Relaxed surfaces of Nd7Se8 (Fm-3m)

Miller indices refer to the conventional cell with roughly a = 11.9 Å. A slab's termination, or an adsorbate's site, needn't be the most stable one. Unless it was free, the lattice is the bulk crystal's, which may come from another functional.

A (100) slab (14 Nd and 16 Se atoms), relaxed in r2SCAN+rVV10 with the first 15 atoms held:
30
Lattice="8.3803 0 0 0 8.3803 0 0 0 24.4394" pbc="T T F"
Nd 0 0 10.754
Nd 4.19 0 10.754
Se 2.117 2.117 10.754
Se 6.264 2.117 10.754
Nd 0 4.19 10.754
Se 2.117 6.264 10.754
Se 6.264 6.264 10.754
Se 0 0 13.747
Se 4.19 0 13.717
Nd 2.095 2.095 13.717
Nd 6.285 2.095 13.717
Se 0 4.19 13.717
Se 4.19 4.19 13.686
Nd 2.095 6.285 13.717
Nd 6.285 6.285 13.717
Se 4.19 4.19 7.398
Se 0 0 7.599
Se 4.19 0 7.641
Se 0 4.19 7.641
Nd 2.095 2.095 7.962
Nd 6.285 2.095 7.962
Nd 2.095 6.285 7.962
Nd 6.285 6.285 7.962
Nd 4.19 0 16.528
Nd 0 4.19 16.528
Nd 4.19 4.19 16.54
Se 2.121 2.121 16.748
Se 6.259 2.121 16.748
Se 2.121 6.259 16.748
Se 6.259 6.259 16.748

A (100) slab (14 Nd and 16 Se atoms), relaxed in RPBE with the first 15 atoms held:
30
Lattice="8.5133 0 0 0 8.5133 0 0 0 24.5658" pbc="T T F"
Se 2.091 2.091 6.44
Se 6.422 2.091 6.44
Se 2.091 6.422 6.44
Se 6.422 6.422 6.44
Nd 0 0 6.665
Nd 4.257 0 6.685
Nd 0 4.257 6.685
Se 0 0 9.536
Se 4.257 0 9.52
Nd 2.128 2.128 9.52
Nd 6.385 2.128 9.52
Se 0 4.257 9.52
Se 4.257 4.257 9.504
Nd 2.128 6.385 9.52
Nd 6.385 6.385 9.52
Nd 4.257 0 12.512
Se 2.086 2.086 12.471
Se 6.427 2.086 12.471
Nd 0 4.257 12.512
Se 2.086 6.427 12.471
Se 6.427 6.427 12.471
Nd 4.257 4.257 12.592
Nd 2.132 2.132 15.298
Nd 6.381 2.132 15.298
Nd 2.132 6.381 15.298
Nd 6.381 6.381 15.298
Se 4.257 0 15.664
Se 0 4.257 15.664
Se 4.257 4.257 15.763
Se 0 0 15.925

A (100) slab with H added as an adsorbate (1 H, 14 Nd and 16 Se atoms), relaxed in RPBE with the first 15 atoms held:
31
Lattice="8.5133 0 0 0 8.5133 0 0 0 24.5658" pbc="T T F"
Se 0 0 6.096
Se 4.257 4.257 6.32
Se 4.257 0 6.369
Se 0 4.257 6.369
Nd 2.128 2.128 6.717
Nd 6.385 2.128 6.717
Nd 2.128 6.385 6.717
Nd 6.385 6.385 6.717
Nd 4.257 0 9.536
Se 2.117 2.117 9.536
Se 6.396 2.117 9.536
Nd 0 4.257 9.536
Nd 4.257 4.257 9.536
Se 2.117 6.396 9.536
Se 6.396 6.396 9.536
Nd 2.182 2.153 12.477
Nd 6.331 2.153 12.477
Nd 2.125 6.344 12.522
Nd 6.388 6.344 12.522
Se 4.257 8.477 12.509
Se 4.257 4.275 12.585
Se 0 0.021 12.702
Se 0 4.231 12.658
Nd 4.257 8.39 15.348
Se 2.315 2.106 15.408
Se 6.198 2.106 15.408
Nd 0 4.048 15.647
Se 2 6.452 15.631
Se 6.514 6.452 15.631
Nd 0 0.247 15.691
H 0 2.225 17.006

A (100) slab with H added as an adsorbate (1 H, 14 Nd and 16 Se atoms), relaxed in RPBE with the first 15 atoms held:
31
Lattice="8.5133 0 0 0 8.5133 0 0 0 24.5658" pbc="T T F"
Se 0 0 6.096
Se 4.257 4.257 6.32
Se 4.257 0 6.369
Se 0 4.257 6.369
Nd 2.128 2.128 6.717
Nd 6.385 2.128 6.717
Nd 2.128 6.385 6.717
Nd 6.385 6.385 6.717
Nd 4.257 0 9.536
Se 2.117 2.117 9.536
Se 6.396 2.117 9.536
Nd 0 4.257 9.536
Nd 4.257 4.257 9.536
Se 2.117 6.396 9.536
Se 6.396 6.396 9.536
Se 0 0 12.516
Nd 2.194 2.165 12.479
Nd 6.319 2.165 12.479
Se 0 4.257 12.542
Nd 2.194 6.348 12.48
Nd 6.319 6.348 12.48
Se 4.257 0 12.597
Se 4.257 4.256 12.626
Nd 0 4.258 15.391
Nd 0 8.511 15.384
Se 2.063 2.102 15.55
Se 6.45 2.102 15.55
Se 2.067 6.411 15.551
Se 6.447 6.411 15.551
Nd 4.257 0.001 15.877
H 4.257 0.001 17.948

A (100) slab with H added as an adsorbate (1 H, 14 Nd and 16 Se atoms), relaxed in RPBE with the first 15 atoms held:
31
Lattice="8.5133 0 0 0 8.5133 0 0 0 24.5658" pbc="T T F"
Se 2.091 2.091 6.44
Se 6.422 2.091 6.44
Se 2.091 6.422 6.44
Se 6.422 6.422 6.44
Nd 0 0 6.665
Nd 4.257 0 6.685
Nd 0 4.257 6.685
Se 0 0 9.536
Se 4.257 0 9.52
Nd 2.128 2.128 9.52
Nd 6.385 2.128 9.52
Se 0 4.257 9.52
Se 4.257 4.257 9.504
Nd 2.128 6.385 9.52
Nd 6.385 6.385 9.52
Nd 4.238 0 12.498
Se 6.429 2.093 12.465
Nd 0.027 4.257 12.468
Nd 4.236 4.257 12.549
Se 6.429 6.42 12.465
Se 2.104 2.093 12.59
Se 2.104 6.42 12.59
Nd 6.473 2.008 15.288
Nd 6.473 6.506 15.288
Nd 2.19 2.388 15.547
Se 4.566 4.257 15.55
Se 8.369 4.257 15.459
Nd 2.19 6.125 15.547
Se 4.236 0 15.671
Se 0.087 0 16.058
H 2.178 4.257 16.91

A (100) slab with H added as an adsorbate (1 H, 14 Nd and 16 Se atoms), relaxed in RPBE with the first 15 atoms held:
31
Lattice="8.5133 0 0 0 8.5133 0 0 0 24.5658" pbc="T T F"
Se 0 0 6.096
Se 4.257 4.257 6.32
Se 4.257 0 6.369
Se 0 4.257 6.369
Nd 2.128 2.128 6.717
Nd 6.385 2.128 6.717
Nd 2.128 6.385 6.717
Nd 6.385 6.385 6.717
Nd 4.257 0 9.536
Se 2.117 2.117 9.536
Se 6.396 2.117 9.536
Nd 0 4.257 9.536
Nd 4.257 4.257 9.536
Se 2.117 6.396 9.536
Se 6.396 6.396 9.536
Se 8.334 4.257 12.427
Se 0.097 0 12.522
Nd 6.36 2.086 12.484
Nd 6.36 6.427 12.484
Se 4.172 0 12.566
Nd 2.18 2.35 12.623
Se 4.416 4.257 12.555
Nd 2.18 6.164 12.623
H 1.975 4.257 13.908
Nd 0.228 4.257 15.29
Nd 0.068 0 15.387
Nd 4.336 0 15.416
Se 6.512 2.094 15.557
Se 6.512 6.419 15.557
Se 2.18 2.017 15.748
Se 2.18 6.496 15.748

A (100) slab (14 Nd and 16 Se atoms), relaxed in RPBE with the first 15 atoms held:
30
Lattice="8.5133 0 0 0 8.5133 0 0 0 24.5658" pbc="T T F"
Se 0 0 6.096
Se 4.257 4.257 6.32
Se 4.257 0 6.369
Se 0 4.257 6.369
Nd 2.128 2.128 6.717
Nd 6.385 2.128 6.717
Nd 2.128 6.385 6.717
Nd 6.385 6.385 6.717
Nd 4.257 0 9.536
Se 2.117 2.117 9.536
Se 6.396 2.117 9.536
Nd 0 4.257 9.536
Nd 4.257 4.257 9.536
Se 2.117 6.396 9.536
Se 6.396 6.396 9.536
Se 0 0 12.483
Se 4.257 0 12.517
Nd 2.184 2.183 12.479
Nd 6.33 2.183 12.479
Se 0 4.256 12.517
Nd 2.183 6.33 12.479
Nd 6.33 6.33 12.479
Se 4.257 4.257 12.626
Nd 0 0 15.333
Nd 4.257 0 15.351
Nd 0 4.257 15.351
Se 2.089 2.089 15.58
Se 6.425 2.089 15.58
Se 2.089 6.425 15.58
Se 6.425 6.425 15.58
